Relaxed point defects in NiPt5 (I4/mmm)

Each is one defect in a periodic cell, named by the atoms that it adds and removes. Nearby atoms may have rearranged, and its site needn't be the most stable one. Unless it was free, the lattice is the bulk crystal's, which may come from another functional.

One interstitial C atom (CNi6Pt30, net moment 9.6 μB), relaxed in r2SCAN with the lattice free:
37
Lattice="0 0 -7.793 -5.84 -5.84 -3.8965 0 11.68 7.793" pbc="T T T"
Pt -3.96 -3.96 -9.818
Pt -3.891 -1.966 -7.798
Pt -1.883 -1.883 -5.922
Pt -3.86 -0.002 -5.88
Ni -0.001 -0.002 -5.925
Pt -1.883 1.88 -5.922
Pt -3.96 -3.96 -5.778
Pt -3.877 -1.952 -3.901
Pt -1.885 -0.002 -3.901
Pt -3.877 1.948 -3.901
Pt -0.001 1.882 -3.901
Pt -1.951 3.874 -3.901
Pt -3.96 3.957 -2.025
Pt -1.982 5.838 -1.984
Pt -1.883 -1.883 -1.881
Pt -3.86 -0.002 -1.922
Ni -0.001 -0.002 -1.878
Pt -1.883 1.88 -1.881
Pt -0.001 3.857 -1.922
Pt -0.001 7.819 -1.922
Ni -1.885 -0.002 -0.005
C -0.001 -0.002 -0.005
Ni -0.001 1.882 -0.005
Pt -3.891 1.962 -0.005
Pt -1.965 3.888 -0.005
Pt -3.957 5.838 -0.005
Pt -0.001 5.838 -0.005
Pt -1.965 7.788 -0.005
Ni -0.001 9.795 -0.005
Pt -0.001 3.857 1.912
Pt -0.001 7.819 1.912
Pt -3.96 3.957 2.015
Pt -1.982 5.838 1.974
Ni -3.958 5.838 3.892
Pt -0.001 5.838 3.892
Pt -1.951 7.802 3.892
Pt -0.001 9.794 3.892
